Relaxed structures: InAs0.4375Sb0.5625/InAs0.125P0.5625Sb0.3125 on GaSb(001)

Each layer is strained to the substrate's lattice, and an alloy is one quasirandom cell.

A superlattice of the two layers (As13In48P14Sb21), relaxed in r2SCAN:
96
Lattice="8.6394 0 0 0 8.6394 0 0 0 38.0104" pbc="T T T"
In 8.615 4.359 0.617
In 4.34 4.29 0.651
In 4.282 0.02 0.808
In 0.024 8.618 0.78
Sb 2.143 4.307 2.335
As 2.14 0.035 2.351
Sb 6.495 4.289 2.413
Sb 6.488 0.021 2.5
In 2.161 6.581 3.926
In 2.095 2.084 4.017
In 6.461 6.448 4.146
In 6.583 2.181 4.232
As 0.092 2.15 5.737
Sb 4.265 2.156 5.774
Sb 0.069 6.482 5.755
Sb 4.233 6.49 5.782
In 0.09 0.101 7.384
In 0.103 4.212 7.376
In 4.217 0.005 7.523
In 4.197 4.319 7.511
As 2.109 0.036 9.075
Sb 6.517 0.04 9.074
As 2.106 4.284 9.079
Sb 6.511 4.287 9.075
In 2.077 6.478 10.549
In 2.146 2.162 10.654
In 6.599 6.494 10.763
In 6.472 2.151 10.864
As 4.243 2.138 12.276
As 0.059 2.154 12.273
As 0.09 6.498 12.279
Sb 4.268 6.488 12.292
In 0.114 0.012 13.822
In 0.039 4.323 13.771
In 4.181 0.105 13.947
In 4.291 4.201 13.888
Sb 6.509 0.049 15.46
Sb 6.525 4.261 15.535
As 2.103 0.065 15.562
Sb 2.12 4.281 15.604
In 6.475 6.511 17.149
In 2.148 6.6 17.134
In 2.045 2.066 17.297
In 6.614 2.109 17.309
Sb 4.336 2.099 18.897
Sb 8.625 6.526 18.886
Sb 4.318 6.556 18.874
As 8.638 2.077 18.964
In 8.554 4.234 20.455
In 4.408 4.335 20.515
In 4.348 0 20.723
In 8.618 0.047 20.656
P 2.149 0.009 22.076
Sb 2.145 4.307 22.103
As 6.497 4.313 22.108
P 6.497 0.012 22.15
In 6.454 2.124 23.626
In 6.501 6.52 23.61
In 2.148 6.629 23.629
In 2.188 2.004 23.651
P 4.314 6.525 25.017
As 0.009 2.119 25.138
P 4.313 2.108 25.07
P 0.016 6.536 25.059
In 4.218 4.331 26.389
In 0.133 4.407 26.49
In 4.321 8.619 26.528
In 0.001 8.564 26.629
Sb 6.458 4.35 28.034
P 2.212 4.368 27.991
P 2.198 8.605 28.003
P 6.444 8.574 27.979
In 2.176 2.167 29.364
In 6.484 1.97 29.474
In 2.289 6.492 29.511
In 6.338 6.639 29.629
Sb 4.305 2.12 31.149
P 4.293 6.566 31.144
Sb 0.03 2.082 31.155
Sb 0.015 6.535 31.151
In 4.409 4.483 32.615
In 8.501 4.314 32.778
In 4.28 8.523 32.824
In 0.04 8.617 32.984
Sb 2.188 4.351 34.287
As 6.403 4.36 34.341
P 6.436 8.6 34.283
P 2.206 8.586 34.369
In 6.394 2.083 35.74
In 2.239 2.038 35.822
In 6.452 6.56 35.85
In 2.182 6.577 35.94
As 8.617 2.114 37.209
P 4.336 2.101 37.289
P 8.618 6.542 37.276
P 4.338 6.526 37.351
